Relaxed structures from a DFT study of the asymmetric 27.8° grain boundary (2 -8 7)/(-10 4 1) (Σ13) in fluorite NiSi2

They can include metastable forms and reference structures, such as a clean host or a free molecule. Learned potentials proposed many of the starting structures, and made any amorphous part.

A form of the boundary (125 Ni and 250 Si atoms), relaxed in r2SCAN:
375
Lattice="10.0765 0 -0.0044 -4.3185 15.5705 0.0079 3.4108 3.2214 31.7974" pbc="T T T"
Si -1.075 3.894 0.012
Si 1.079 0.764 0.246
Ni -1.052 6.221 0.168
Si -1.105 8.55 0.204
Ni 1.057 3.089 0.443
Si -1.079 13.214 0.503
Si 1.097 5.42 0.572
Ni -1.081 15.54 0.602
Si 1.052 10.104 0.704
Si 3.222 2.291 0.777
Ni 1.09 12.426 0.814
Ni 3.201 9.291 1.031
Si 1.072 14.743 1.006
Si 3.257 6.958 1.059
Si 3.239 11.617 1.175
Si 5.394 3.822 1.272
Ni 5.43 6.145 1.405
Si 5.354 8.48 1.44
Si 7.557 0.695 1.517
Ni 7.556 3.021 1.588
Si 5.411 13.162 1.697
Si 7.585 5.349 1.784
Ni 5.409 15.499 1.858
Si 7.51 10.032 1.958
Si 9.708 2.251 2.079
Ni -2.533 12.347 2.101
Si -2.517 14.67 2.237
Si -0.338 6.902 2.279
Ni -0.409 9.238 2.286
Si -0.365 11.57 2.426
Si 1.764 3.785 2.578
Si 3.977 0.633 2.749
Ni 1.816 6.109 2.703
Si 1.758 8.439 2.669
Ni 3.923 2.983 2.855
Si 1.811 13.092 2.948
Si 3.986 5.337 3.044
Ni 1.788 15.402 3.124
Si 6.098 2.149 3.193
Si 3.899 9.953 3.192
Ni 3.987 12.259 3.242
Si 6.151 6.823 3.538
Ni 6.036 9.144 3.502
Si 3.949 14.572 3.455
Si 8.283 3.705 3.721
Si 6.113 11.478 3.735
Ni 8.338 6.022 3.868
Si 8.206 8.339 3.89
Si 0.407 0.621 3.974
Ni 0.332 2.97 4.24
Si -1.756 13.01 4.239
Ni -1.77 15.338 4.298
Si 0.426 5.277 4.442
Si 0.251 9.891 4.431
Si 2.473 2.086 4.479
Ni 0.365 12.233 4.455
Ni 2.41 9.107 4.729
Si 2.554 6.797 4.849
Si 4.639 3.709 4.913
Si 2.513 11.535 4.905
Si 0.407 14.553 4.93
Ni 6.795 2.861 5.192
Ni 4.739 6.039 5.159
Si 4.623 8.435 5.33
Si 2.554 16.079 5.298
Ni 4.746 15.284 5.405
Si 6.95 5.119 5.506
Si 4.699 12.958 5.467
Si 6.752 9.807 5.627
Si 8.892 2.033 5.761
Ni 6.9 12.084 5.781
Si -3.192 14.397 5.904
Ni -1.242 8.888 5.955
Si 9.026 6.584 6.121
Si -0.999 11.244 6.124
Si 0.926 8.239 6.387
Ni 3.177 2.759 6.455
Si 1.089 3.56 6.544
Si -1.159 16.027 6.479
Ni 1.248 5.96 6.579
Si 5.313 2.234 6.758
Si 3.328 4.99 6.769
Si 2.797 9.937 6.793
Ni 3.27 12.096 6.99
Ni 1.07 15.537 7.022
Ni 4.992 9.882 7.295
Si 5.571 5.753 7.41
Si 5.315 15.319 7.596
Ni 7.883 5.28 7.664
Si 0.807 11.456 7.68
Si 1.837 13.605 7.885
Ni -2.503 14.898 8.032
Si 9.115 2.001 8.137
Si 7.887 8.802 8.083
Si 6.929 10.954 8.097
Si 3.032 15.823 8.178
Si 5.643 7.929 8.267
Ni 4.624 3.793 8.419
Si 0.04 5.047 8.403
Ni 1.307 9.291 8.366
Si 1.804 7.041 8.694
Si -1.854 12.829 8.683
Si -0.355 14.976 8.789
Ni 3.935 13.804 8.854
Si 5.333 1.675 9.095
Ni 0.885 2.949 9.086
Si 3.482 9.318 9.099
Si 4.62 11.608 9.074
Si 6.79 3.993 9.271
Ni 0.304 12.847 9.538
Si 6.095 14.001 9.612
Si 8.154 6.262 9.653
Si -0.382 8.487 9.735
Ni 3.997 7.246 9.845
Si -2.597 16.375 9.751
Ni 7.476 1.794 9.93
Si 3.084 2.997 9.922
Si 1.028 10.699 10.11
Si 4.621 5.093 10.313
Ni 6.725 11.859 10.273
Ni 0.276 6.363 10.429
Si 2.471 12.964 10.384
Si 6.183 7.453 10.63
Si 3.896 15.238 10.619
Si 9.659 1.971 10.732
Ni -0.404 16.401 10.674
Si 7.46 9.696 10.762
Ni 3.216 10.826 10.926
Si 0.991 4.22 10.965
Si -1.169 11.982 11.079
Ni 6.777 5.259 11.291
Si 2.444 6.426 11.283
Si 0.29 14.265 11.327
Ni 6.064 15.438 11.452
Si 3.892 8.693 11.601
Si 1.732 16.521 11.579
Ni -0.454 9.852 11.681
Si 7.492 3.158 11.79
Si 5.331 10.978 11.825
Ni 3.136 4.289 11.944
Si 8.948 5.449 12.035
Si 6.751 13.283 12.064
Ni 2.441 14.396 12.235
Si 0.282 7.732 12.281
Si -1.86 15.537 12.261
Si 3.876 2.198 12.529
Ni 6.035 8.847 12.496
Si 1.732 9.96 12.518
Ni 9.656 3.327 12.644
Si 5.289 4.44 12.807
Si 3.189 12.244 12.782
Ni -1.164 13.404 12.94
Si 6.744 6.705 13.081
Si 4.618 14.544 13.051
Ni 2.421 7.842 13.2
Si 8.198 9.003 13.29
Si 6.048 16.797 13.297
Ni 6.032 2.324 13.447
Si 1.713 3.448 13.524
Si -0.448 11.258 13.528
Ni 5.326 12.414 13.695
Si 3.138 5.712 13.769
Si 0.99 13.523 13.811
Ni 8.91 6.872 13.913
Si 4.576 7.977 14.052
Si 2.427 15.78 14.079
Ni -1.871 16.899 14.167
Si 8.201 2.484 14.257
Si 6.033 10.279 14.297
Ni 1.721 11.379 14.386
Si 9.624 4.737 14.496
Si 7.479 12.543 14.552
Ni 5.286 5.855 14.677
Si 0.978 6.991 14.781
Si -1.166 14.786 14.796
Ni 4.596 15.94 14.91
Si 2.419 9.253 15.036
Si 0.269 17.031 15.038
Ni 8.196 10.409 15.156
Si 6.007 3.733 15.278
Si 3.873 11.534 15.278
Ni 1.688 4.859 15.381
Si 7.45 6.021 15.524
Si 5.317 13.814 15.538
Ni 0.978 14.905 15.692
Si 8.883 8.273 15.775
Si 6.747 16.061 15.78
Ni 4.577 9.402 15.899
Si 2.408 2.743 16.018
Si 0.272 10.531 16.023
Ni 8.177 3.899 16.106
Si 3.838 4.99 16.26
Si 1.705 12.783 16.274
Ni 7.467 13.945 16.416
Si 5.282 7.27 16.519
Si 3.148 15.071 16.519
Ni 0.959 8.395 16.642
Si 8.886 1.773 16.76
Si 6.736 9.551 16.761
Ni 4.559 2.864 16.888
Si 10.321 4.019 17.001
Si 8.177 11.813 17.017
Ni 3.869 12.949 17.121
Si 1.676 6.261 17.246
Si -0.469 14.067 17.302
Ni 7.434 7.425 17.412
Si 3.122 8.525 17.501
Si 0.954 16.321 17.541
Ni 11.026 1.905 17.631
Si 6.728 3.024 17.719
Si 4.579 10.827 17.745
Ni 0.245 11.932 17.885
Si 8.165 5.282 17.987
Si 6.017 13.092 18.028
Ni 3.829 6.39 18.103
Si 9.603 7.546 18.27
Si 7.442 15.356 18.273
Ni 3.123 16.481 18.351
Si 3.107 2.007 18.5
Si 0.957 9.801 18.508
Ni 6.734 10.963 18.598
Si 4.537 4.261 18.747
Si 2.411 12.099 18.717
Ni 10.319 5.4 18.858
Si 5.966 6.561 19.016
Si 3.866 14.364 18.99
Ni -0.501 15.477 19.153
Si 7.423 8.844 19.279
Ni 3.12 9.958 19.302
Si 5.279 16.606 19.268
Si 11.015 3.267 19.537
Si 8.873 11.072 19.517
Ni 6.714 4.408 19.563
Si 2.404 5.521 19.734
Si 0.207 13.355 19.763
Ni 6.019 14.515 19.854
Si 3.824 7.826 19.972
Si 1.663 15.647 20.008
Ni 9.609 8.953 20.116
Si 7.423 2.283 20.219
Si 5.263 10.112 20.197
Ni 3.091 3.366 20.345
Si 8.865 4.539 20.471
Si 6.711 12.378 20.514
Ni 2.378 13.545 20.506
Si 10.324 6.822 20.719
Si 8.164 14.585 20.833
Ni 5.939 7.978 20.872
Si 1.695 9.108 21.035
Ni 9.559 2.403 21.124
Si -0.504 16.833 21.066
Si 5.259 3.566 21.178
Si 2.972 11.351 21.168
Si 6.684 5.841 21.413
Ni 8.879 12.442 21.368
Ni 2.43 6.945 21.525
Si 4.534 13.711 21.485
Si 8.127 8.106 21.687
Si 6.071 15.808 21.875
Ni 1.679 17.01 21.868
Si 11.752 2.43 22.047
Ni 5.158 11.558 21.953
Si 9.537 10.318 22.062
Si 1.001 12.543 22.144
Si 3.059 4.803 22.186
Ni 8.851 5.957 22.26
Si 2.365 14.811 22.527
Si 4.535 7.197 22.724
Si 5.673 9.486 22.698
Ni 8.27 15.855 22.712
Si 3.821 17.129 22.703
Ni 5.22 5 22.944
Si 9.51 3.828 23.008
Si 11.009 5.975 23.115
Si 7.351 11.764 23.103
Ni 7.848 9.514 23.432
Si 9.115 13.758 23.395
Ni 4.531 15.012 23.379
Si 3.512 10.875 23.53
Si 6.123 2.982 23.619
Si 2.226 7.85 23.701
Si 1.268 10.003 23.714
Si 0.04 16.804 23.66
Ni 11.658 3.906 23.766
Si 7.318 5.199 23.912
Si 8.348 7.348 24.117
Ni 1.272 13.524 24.134
Si 3.84 3.485 24.201
Si 3.584 13.051 24.388
Ni 4.163 8.922 24.502
Ni 8.085 3.267 24.776
Ni 5.885 6.708 24.808
Si 6.358 8.867 25.004
Si 5.827 13.814 25.028
Si 3.842 16.57 25.04
Ni 7.907 12.844 25.218
Si 10.314 2.777 25.319
Si 8.066 15.244 25.254
Ni 5.978 16.045 25.343
Si 8.229 10.565 25.41
Si 10.154 7.561 25.673
Si 0.129 12.221 25.677
Ni 10.397 9.916 25.842
Si 12.347 4.407 25.893
Ni 2.255 6.721 26.016
Si 0.263 16.771 26.037
Si 2.403 8.997 26.171
Si 4.456 5.847 26.33
Si 2.205 13.686 26.292
Ni 4.409 3.52 26.393
Si 6.601 2.726 26.5
Si 4.532 10.369 26.468
Ni 4.416 12.765 26.639
Ni 2.36 15.943 26.606
Si 8.748 4.251 26.868
Si 6.642 7.269 26.892
Si 6.601 12.007 26.949
Si 4.516 15.096 26.885
Ni 6.745 9.697 27.069
Ni 8.79 6.572 27.343
Si 6.682 16.719 27.319
Si 8.904 8.914 27.367
Si 8.729 13.527 27.356
Ni 10.925 3.466 27.499
Si 10.911 5.795 27.559
Ni 8.823 15.834 27.558
Si 8.748 18.183 27.824
Si 0.949 10.465 27.908
Ni 0.817 12.782 27.929
Si 3.042 7.326 28.063
Si 0.872 15.1 28.076
Si 5.206 4.233 28.343
Ni 3.119 9.66 28.296
Si 3.004 11.981 28.259
Ni 5.168 6.545 28.556
Si 5.256 8.851 28.605
Si 3.057 16.655 28.605
Ni 7.367 3.403 28.673
Si 5.169 13.467 28.754
Si 7.344 5.712 28.85
Ni 5.232 15.821 28.942
Si 5.178 18.171 29.048
Si 7.397 10.365 29.129
Ni 7.339 12.696 29.094
Si 7.391 15.019 29.22
Si 9.52 7.235 29.371
Ni 9.564 9.566 29.512
Si 9.493 11.903 29.518
Si 11.672 4.134 29.561
Ni 11.688 6.457 29.696
Si -0.553 16.553 29.719
Si 1.645 8.772 29.84
Ni 3.746 3.305 29.94
Si 1.57 13.456 30.014
Si 3.744 5.642 30.101
Ni 1.599 15.783 30.21
Si 1.598 18.11 30.28
Si 3.801 10.324 30.358
Ni 3.725 12.659 30.393
Si 3.761 14.982 30.526
Si 5.916 7.187 30.622
Si 5.898 11.846 30.739
Si 8.083 4.061 30.792
Ni 5.954 9.514 30.767
Ni 8.065 6.378 30.984
Si 5.933 16.513 31.02
Si 8.103 8.7 31.093
Ni 10.236 3.264 31.195
Si 8.058 13.384 31.226
Si 10.234 5.59 31.295
Ni 8.098 15.716 31.354
Si 10.26 10.255 31.594
Ni 10.207 12.583 31.63
Si 8.076 18.04 31.551
Si 10.23 14.91 31.786

A form of the boundary (133 Ni and 266 Si atoms), relaxed in r2SCAN:
399
Lattice="10.0765 0 0.0005 -4.3185 15.5705 0.0025 -1.286 6.0608 33.8073" pbc="T T T"
Ni -2.159 7.785 0
Si -2.168 10.114 0.095
Si 0.013 2.324 0.18
Ni 0.003 4.65 0.304
Si -2.172 14.776 0.331
Si 0.001 6.98 0.372
Ni 2.175 1.53 0.576
Si -0.016 11.639 0.595
Si 2.169 3.863 0.652
Ni -0.023 13.974 0.694
Si 4.334 0.732 0.905
Si 2.162 8.518 0.864
Ni 2.148 10.844 0.975
Si 2.138 13.171 1.047
Si 4.329 5.397 1.149
Ni 4.321 7.724 1.239
Si 4.316 10.047 1.317
Si 6.49 2.266 1.422
Ni 6.488 4.593 1.525
Si 6.477 6.921 1.645
Si 4.295 14.711 1.565
Ni 8.646 1.464 1.796
Si 6.474 11.592 1.807
Si 8.643 3.796 1.921
Ni -3.626 13.922 1.923
Si -1.445 8.439 2.133
Si 0.725 0.683 2.176
Ni -1.463 10.772 2.21
Si -1.473 13.1 2.3
Si 0.728 5.33 2.404
Ni 0.734 7.65 2.461
Si 0.701 9.976 2.596
Si 2.895 2.217 2.679
Ni 2.884 4.539 2.755
Si 0.698 14.644 2.817
Si 2.898 6.86 2.875
Ni 5.054 1.4 3.033
Si 2.864 11.507 3.094
Ni 2.837 13.836 3.134
Si 5.042 3.735 3.161
Si 5.05 8.392 3.355
Ni 5.043 10.723 3.39
Si 2.884 16.164 3.4
Si 4.995 13.051 3.533
Si 7.201 5.262 3.665
Ni 7.181 7.58 3.78
Si 7.191 9.905 3.847
Si 9.371 2.151 3.907
Ni -0.699 4.473 4.028
Si -2.9 14.617 4.032
Si -0.715 6.807 4.094
Ni 1.461 1.375 4.322
Si -0.724 11.409 4.342
Si 1.481 3.694 4.412
Ni -0.766 13.764 4.379
Si 1.463 8.327 4.59
Si -0.705 16.126 4.63
Ni 1.415 10.635 4.694
Si 1.41 12.95 4.77
Si 3.626 5.194 4.907
Ni 3.659 7.507 4.945
Si 3.581 9.829 5.026
Si 5.778 2.077 5.191
Ni 5.762 4.398 5.245
Si 3.55 14.509 5.284
Ni 7.943 1.273 5.488
Si 5.791 6.717 5.521
Si 5.779 11.438 5.489
Si 7.904 3.58 5.638
Ni 5.705 13.786 5.576
Si -2.143 8.211 5.933
Ni -2.156 10.553 5.939
Si -2.252 12.894 5.935
Si -4.307 16.114 5.943
Si 0.019 5.14 6.131
Ni 0.018 7.483 6.127
Si 2.212 2.002 6.48
Ni 2.22 4.342 6.516
Si 0.074 9.821 6.539
Si -0.095 14.472 6.456
Si 2.178 6.768 6.563
Ni 2.076 13.661 6.785
Ni 0.047 16.758 6.758
Ni 4.36 10.572 6.947
Si 2.166 11.334 6.877
Si 4.4 3.557 7.123
Si 2.264 15.9 7.133
Si 4.324 8.219 7.173
Si 4.29 12.911 7.43
Si 6.495 4.961 7.489
Si 6.452 9.62 7.522
Si 8.617 1.823 7.737
Ni 8.636 4.158 7.672
Ni 6.58 7.305 7.663
Si -3.704 14.434 7.695
Si -1.336 6.502 7.785
Si 0.656 3.403 8.002
Ni -1.657 13.519 7.978
Si -1.508 11.254 8.062
Ni -3.518 16.682 8.176
Si -1.418 15.751 8.347
Si 0.539 13.167 8.387
Si 2.436 5.295 8.581
Ni 2.746 7.493 8.629
Ni 0.702 10.945 8.704
Si 0.824 16.545 9.03
Si 4.868 10.772 9.08
Si 0.447 6.847 9.242
Si 6.547 12.569 9.222
Ni 3.164 16.017 9.29
Si 1.39 9.027 9.573
Si 4.797 3.231 9.707
Ni 7.09 10.314 9.65
Si 3.979 13.707 9.83
Ni 0.591 4.601 9.902
Si 6.08 5.934 9.871
Si 2.686 11.321 9.867
Si 7.598 8.042 10.028
Ni -0.218 14.648 10.049
Si 5.393 15.891 10.071
Si 1.228 2.362 10.325
Si -0.834 10.294 10.407
Ni 3.479 9.19 10.497
Ni 6.876 3.842 10.58
Si 4.002 6.912 10.573
Si 0.501 12.564 10.738
Si 2.748 4.635 10.78
Si 1.909 14.932 10.913
Ni 6.074 13.815 11.004
Ni -0.244 8.173 11.084
Si 5.618 9.378 11.225
Si 3.315 17.263 11.159
Si 9.073 3.851 11.349
Ni 3.307 2.601 11.446
Si 6.95 11.686 11.538
Si -1.759 13.941 11.636
Si 0.476 6.03 11.679
Ni 2.603 12.763 11.66
Ni 6.265 7.278 11.86
Si -0.284 16.063 11.9
Si 1.936 8.337 11.982
Ni -4.593 17.281 12.044
Si 5.508 2.836 12.153
Si 3.378 10.62 12.256
Ni -0.955 11.744 12.312
Si 6.953 5.141 12.397
Ni 2.674 6.191 12.502
Si 4.731 12.905 12.533
Si -1.68 7.359 12.667
Si -3.878 15.191 12.747
Ni 1.907 16.286 12.832
Si -0.264 9.595 12.916
Si -2.459 17.367 12.961
Ni 5.524 10.79 13.133
Si 3.339 4.054 13.217
Si 1.169 11.904 13.235
Ni -0.965 5.238 13.314
Si 4.803 6.378 13.38
Si 2.624 14.183 13.462
Ni -1.701 15.259 13.621
Si 4.059 16.428 13.645
Si 6.224 8.644 13.677
Ni 1.882 9.767 13.827
Si -0.259 3.114 13.868
Si -2.394 10.898 13.938
Ni 5.508 4.237 14.044
Si 1.206 5.347 14.128
Si -0.975 13.157 14.16
Si 2.64 7.612 14.37
Ni 4.761 14.325 14.402
Si 0.452 15.442 14.421
Ni -1.696 8.774 14.57
Si 4.052 9.899 14.681
Si 1.892 17.689 14.665
Ni 1.875 3.236 14.841
Si 7.657 4.384 14.889
Si 5.496 12.195 14.949
Si -0.983 6.641 15.139
Ni 1.173 13.323 15.078
Si -3.149 14.432 15.201
Ni 4.768 7.771 15.284
Si 0.452 8.904 15.422
Si -1.715 16.685 15.434
Ni 4.063 17.832 15.507
Si 4.052 3.386 15.655
Si 1.878 11.181 15.667
Ni -2.412 12.305 15.794
Si 5.481 5.649 15.882
Ni 1.188 6.762 15.976
Si 3.308 13.462 15.961
Si 6.917 7.918 16.15
Si 4.749 15.728 16.211
Ni 0.442 16.845 16.301
Si -1.715 10.179 16.417
Si -3.883 17.968 16.43
Ni 4.033 11.318 16.525
Si 1.867 4.648 16.672
Ni 7.635 5.793 16.748
Si -0.274 12.458 16.669
Si 3.325 6.911 16.885
Si 1.149 14.726 16.921
Si 4.748 9.179 17.137
Ni -3.162 15.844 17.058
Si 2.607 16.989 17.135
Ni 0.441 10.319 17.281
Si 8.357 3.67 17.377
Si 6.188 11.458 17.389
Ni 4.032 4.793 17.505
Si -0.275 5.91 17.595
Si -2.443 13.719 17.656
Si 1.165 8.176 17.845
Ni 3.285 14.875 17.831
Si -1.008 15.989 17.925
Ni 6.886 9.333 18.013
Si 2.595 10.457 18.139
Si 0.422 18.252 18.152
Ni 0.41 3.805 18.3
Si 6.188 4.952 18.372
Si 4.022 12.733 18.384
Ni -0.294 13.866 18.522
Si 7.622 7.205 18.605
Ni 3.301 8.315 18.728
Si 5.456 14.996 18.667
Si -1.023 9.442 18.857
Si -3.183 17.254 18.917
Ni 2.599 18.401 18.965
Si 2.581 3.949 19.142
Si 0.421 11.738 19.125
Ni 6.17 12.863 19.237
Si 4.022 6.195 19.386
Ni -0.287 7.313 19.404
Si 1.834 14.025 19.436
Si 5.449 8.48 19.647
Si 3.267 16.29 19.679
Ni -1.035 17.401 19.762
Si 6.868 10.739 19.868
Si 4.733 18.524 19.938
Ni 2.591 11.87 19.979
Si -1.75 12.993 20.129
Si 0.415 5.209 20.161
Ni 6.174 6.379 20.185
Si 1.849 7.454 20.344
Si -0.33 15.259 20.427
Ni 5.438 16.399 20.492
Si 3.304 9.734 20.571
Si 1.135 17.583 20.59
Ni -1.05 10.848 20.673
Si 6.933 4.271 20.845
Si 4.738 12.042 20.89
Ni 2.567 5.352 20.974
Si 8.352 6.446 21.06
Si 6.153 14.278 21.139
Si -0.257 8.732 21.274
Ni 1.8 15.446 21.304
Si -2.48 16.496 21.409
Ni 5.429 9.894 21.494
Si 1.096 11.017 21.55
Si -1.035 18.801 21.654
Ni 9.067 4.356 21.762
Si 2.537 13.3 21.825
Si 4.758 5.574 21.906
Ni -1.791 14.359 21.947
Ni 1.87 8.874 22.146
Si 3.997 15.607 22.127
Si 6.232 7.696 22.171
Si -2.476 9.951 22.268
Ni 1.166 19.036 22.36
Si -4.6 17.787 22.458
Si 1.159 4.374 22.647
Si -1.144 12.259 22.582
Ni 4.718 13.464 22.722
Ni -1.6 7.822 22.802
Si 2.565 6.705 22.893
Si 1.725 17.002 23.027
Si 3.973 9.073 23.068
Si 0.471 14.725 23.234
Ni -2.403 17.795 23.226
Ni 0.994 12.447 23.309
Si 5.307 11.343 23.399
Si 3.246 19.275 23.481
Si -0.919 5.746 23.735
Ni 4.691 6.989 23.757
Si -3.124 13.595 23.778
Si 1.788 10.316 23.94
Si -1.606 15.704 23.936
Ni 3.883 17.036 23.904
Si 0.495 7.93 23.976
Si -0.323 18.406 24.1
Ni -2.616 11.324 24.156
Si 3.084 12.61 24.233
Ni 1.309 5.62 24.516
Si -2.073 9.068 24.584
Si 4.027 14.79 24.564
Si -0.395 10.865 24.727
Si 3.65 5.092 24.777
Ni 3.772 10.693 25.102
Ni 1.727 14.144 25.177
Si 2.038 16.342 25.226
Si 3.935 8.471 25.419
Si 5.891 5.886 25.46
Ni 7.992 4.955 25.63
Si 5.982 10.383 25.744
Ni 6.131 8.119 25.828
Si 3.818 18.234 25.804
Si 5.81 15.135 26.022
Si 8.178 7.204 26.111
Ni -2.106 14.333 26.143
Ni -4.162 17.479 26.134
Si -4.143 19.814 26.069
Si -1.979 12.017 26.284
Si -2.021 16.676 26.317
Si 0.184 8.726 26.376
Si 0.149 13.418 26.634
Si 2.21 5.737 26.674
Si 0.073 18.08 26.684
Si 2.308 10.303 26.93
Ni 0.114 11.065 26.859
Ni 4.427 4.879 27.049
Ni 2.397 7.976 27.021
Si 2.296 14.869 27.243
Si 4.4 11.817 27.267
Ni 2.254 17.295 27.291
Si 2.262 19.635 27.326
Si 4.569 7.165 27.35
Ni 4.456 14.154 27.679
Si 4.455 16.497 27.675
Si 8.78 5.523 27.863
Si 6.726 8.743 27.871
Ni 6.63 11.084 27.867
Si 6.617 13.426 27.874
Ni -1.231 7.852 28.23
Si -3.43 18.057 28.168
Si -1.306 10.2 28.317
Si -1.318 14.92 28.285
Ni -3.469 20.364 28.318
Si 0.924 7.129 28.523
Ni -1.288 17.239 28.562
Si -1.304 19.56 28.616
Si 0.893 11.808 28.78
Ni 0.815 14.13 28.862
Si 0.847 16.443 28.899
Si 3.064 8.688 29.037
Ni 3.059 11.002 29.112
Si 5.179 5.511 29.177
Si 3.011 13.311 29.216
Ni 5.24 7.873 29.428
Si 2.993 17.943 29.395
Si 5.198 10.229 29.465
Ni 3.012 20.262 29.484
Si 5.188 14.83 29.712
Si 7.374 7.021 29.774
Ni 5.172 17.164 29.779
Si -4.897 19.486 29.899
Si -2.717 11.732 29.959
Ni -2.707 14.058 30.027
Si -2.727 16.375 30.142
Si -0.521 8.586 30.273
Si 1.59 5.473 30.406
Ni -0.57 10.915 30.416
Si -0.576 13.245 30.451
Si -0.569 17.902 30.645
Ni 1.636 7.802 30.672
Si 1.61 10.13 30.712
Ni -0.58 20.237 30.774
Si 1.575 14.777 30.932
Si 3.776 6.993 30.989
Ni 1.589 17.098 31.051
Si 1.579 19.42 31.128
Si 3.772 11.662 31.21
Ni 3.74 13.988 31.346
Si 3.745 16.307 31.402
Si 5.947 8.537 31.506
Ni 5.936 10.866 31.596
Si 3.748 20.954 31.63
Si 5.918 13.198 31.673
Ni 8.1 7.715 31.883
Si -4.17 17.841 31.886
Si -2 10.046 31.999
Ni -4.173 20.174 32.01
Si 0.179 6.926 32.241
Si -2.003 14.716 32.162
Ni -2.014 17.044 32.282
Si -2.016 19.372 32.385
Si 0.158 11.59 32.49
Ni 0.153 13.913 32.567
Si 0.145 16.241 32.657
Si 2.335 8.466 32.76
Ni 2.326 10.793 32.832
Si 2.311 13.119 32.943
Si 0.14 20.906 32.901
Ni 4.497 7.664 33.112
Si 4.489 9.999 33.211
Si 2.305 17.774 33.154
Ni 2.298 20.107 33.231
Si 4.473 14.658 33.435
Si 6.645 6.862 33.475
Ni 4.471 16.987 33.503
Si 4.461 19.313 33.627
Si 6.642 11.523 33.711
